Relaxed structures from a DFT study of a free-standing (111) film of 5 cation layers cut from cubic (Fm-3m) ZrO2; at -3% biaxial strain, bare

They can include metastable forms, forms that only their symmetry keeps from distorting, and reference structures, such as a clean host or a free molecule. Many lattices were held, and may come from another functional. Learned potentials proposed many of the starting structures, and made any amorphous part.

A bulk crystal (ZrO2), relaxed in r2SCAN+rVV10 with the lattice of the film's plane held:
{"group": "R-3m", "cell": {"a": 3.484, "c": 9.137}, "sites": [["O", "6c", 0, 0, 0.2472], ["Zr", "3a", 0, 0, 0]]}

A film (40 O and 20 Zr atoms), relaxed in r2SCAN+rVV10:
60
Lattice="6.9683 0 0 3.4841 6.0347 0 0 0 28.7" pbc="T T F"
O 3.816 0.236 7.028
O 2.094 3.234 7.021
O 0.09 0.085 7.161
O 5.327 3.112 7.306
Zr 1.985 1.185 7.67
Zr 5.441 1.14 8.047
Zr 3.675 4.19 8.047
Zr 7.111 4.15 8.074
O 7.36 2.179 8.631
O 5.533 5.338 8.641
O 3.45 2.026 8.907
O 8.781 5.103 8.895
O 5.536 1.255 10.164
O 3.822 4.214 10.167
O 6.913 4.022 10.362
O 1.705 1.024 10.651
Zr 3.555 2.088 10.976
Zr 8.825 5.126 10.97
Zr 7.109 2.134 11.268
Zr 5.373 5.146 11.269
O 3.782 0.153 11.713
O 1.995 3.252 11.739
O 5.136 3 12.085
O 10.329 5.998 12.096
O 7.206 2.177 13.37
O 5.469 5.21 13.369
O 3.314 1.934 13.715
O 8.536 4.976 13.781
Zr 6.935 0.019 14.181
Zr 5.204 3.033 14.161
Zr 3.51 0.055 14.538
Zr 1.779 3.069 14.516
O 3.661 4.147 14.917
O 5.4 1.153 14.984
O 1.508 0.911 15.329
O 6.729 3.913 15.329
O 3.577 0.087 16.615
O 1.869 3.124 16.602
O 4.932 2.935 16.984
O 10.204 5.869 16.961
Zr 1.605 0.953 17.431
Zr 6.826 3.976 17.43
Zr 5.159 0.999 17.721
Zr 3.373 3.995 17.728
O 7.009 2.063 18.046
O 5.287 5.098 18.337
O 3.178 1.832 18.535
O 8.376 4.907 18.531
O 5.265 1.061 19.791
O 3.417 4.02 19.804
O 1.355 0.905 20.065
O 6.669 3.782 20.056
Zr 5.093 4.968 20.622
Zr 3.277 1.947 20.652
Zr 8.525 4.932 20.651
Zr 6.733 1.897 21.028
O 6.872 6.009 21.392
O 8.626 3 21.536
O 4.899 2.852 21.668
O 10.103 5.89 21.679

A film (40 O and 20 Zr atoms), relaxed in r2SCAN+rVV10 with its symmetry held:
60
Lattice="6.9683 0 0 3.4841 6.0347 0 0 0 27.8" pbc="T T F"
O 0 0 6.99
O 3.484 0 6.99
O 1.742 3.017 6.99
O 5.226 3.017 6.99
Zr 1.742 1.006 7.839
Zr 5.226 1.006 7.839
Zr 3.484 4.023 7.839
Zr 6.968 4.023 7.839
O 3.484 2.012 8.625
O 6.968 2.012 8.625
O 5.226 5.029 8.625
O 8.71 5.029 8.625
O 1.742 1.006 10.055
O 5.226 1.006 10.055
O 3.484 4.023 10.055
O 6.968 4.023 10.055
Zr 3.484 2.012 10.845
Zr 6.968 2.012 10.845
Zr 5.226 5.029 10.845
Zr 8.71 5.029 10.845
O 0 0 11.633
O 3.484 0 11.633
O 1.742 3.017 11.633
O 5.226 3.017 11.633
O 3.484 2.012 13.113
O 6.968 2.012 13.113
O 5.226 5.029 13.113
O 8.71 5.029 13.113
Zr 0 0 13.9
Zr 3.484 0 13.9
Zr 1.742 3.017 13.9
Zr 5.226 3.017 13.9
O 1.742 1.006 14.687
O 5.226 1.006 14.687
O 3.484 4.023 14.687
O 6.968 4.023 14.687
O 0 0 16.167
O 3.484 0 16.167
O 1.742 3.017 16.167
O 5.226 3.017 16.167
Zr 1.742 1.006 16.955
Zr 5.226 1.006 16.955
Zr 3.484 4.023 16.955
Zr 6.968 4.023 16.955
O 3.484 2.012 17.745
O 6.968 2.012 17.745
O 5.226 5.029 17.745
O 8.71 5.029 17.745
O 1.742 1.006 19.175
O 5.226 1.006 19.175
O 3.484 4.023 19.175
O 6.968 4.023 19.175
Zr 3.484 2.012 19.961
Zr 6.968 2.012 19.961
Zr 5.226 5.029 19.961
Zr 8.71 5.029 19.961
O 0 0 20.81
O 3.484 0 20.81
O 1.742 3.017 20.81
O 5.226 3.017 20.81

A film (40 O and 20 Zr atoms), relaxed in r2SCAN+rVV10:
60
Lattice="6.9683 0 0 3.4841 6.0347 0 0 0 28.6" pbc="T T F"
O 0.328 0.179 6.986
O 5.541 3.221 6.987
O 1.817 3.067 7.122
O 3.573 0.055 7.265
Zr 3.712 4.161 7.634
Zr 1.917 1.134 8.006
Zr 5.355 1.086 8.037
Zr 7.163 4.118 8.005
O 3.775 2.281 8.6
O 9.086 5.155 8.604
O 7.026 2.048 8.853
O 5.178 5.007 8.867
O 2.068 1.16 10.124
O 7.259 4.233 10.124
O 5.158 0.975 10.316
O 3.443 4 10.607
Zr 7.07 2.077 10.93
Zr 5.287 5.068 10.94
Zr 3.617 2.089 11.216
Zr 8.843 5.113 11.218
O 0.238 0.198 11.671
O 5.516 3.134 11.697
O 8.58 2.948 12.048
O 6.874 5.983 12.037
O 3.707 2.153 13.319
O 8.951 5.164 13.32
O 6.805 1.907 13.727
O 5.041 4.941 13.657
Zr 8.678 2.998 14.135
Zr 6.939 6.027 14.113
Zr 0.026 0.014 14.48
Zr 5.255 3.043 14.458
O 1.924 1.1 14.936
O 7.128 4.133 14.865
O 4.983 0.876 15.273
O 3.258 3.888 15.274
O 5.354 3.092 16.545
O 0.091 0.058 16.558
O 8.417 2.906 16.898
O 6.727 5.842 16.924
Zr 5.09 0.926 17.375
Zr 3.348 3.951 17.376
Zr 1.678 0.972 17.657
Zr 6.862 3.962 17.666
O 3.522 2.04 17.987
O 8.776 5.064 18.279
O 6.672 1.807 18.473
O 4.895 4.88 18.471
O 1.787 1.032 19.729
O 6.906 3.993 19.743
O 4.844 0.881 19.993
O 3.191 3.757 19.997
Zr 6.769 1.922 20.591
Zr 5.047 4.904 20.59
Zr 8.581 4.947 20.558
Zr 3.253 1.872 20.964
O 10.36 5.984 21.33
O 5.148 2.971 21.475
O 8.39 2.822 21.607
O 6.631 5.862 21.614
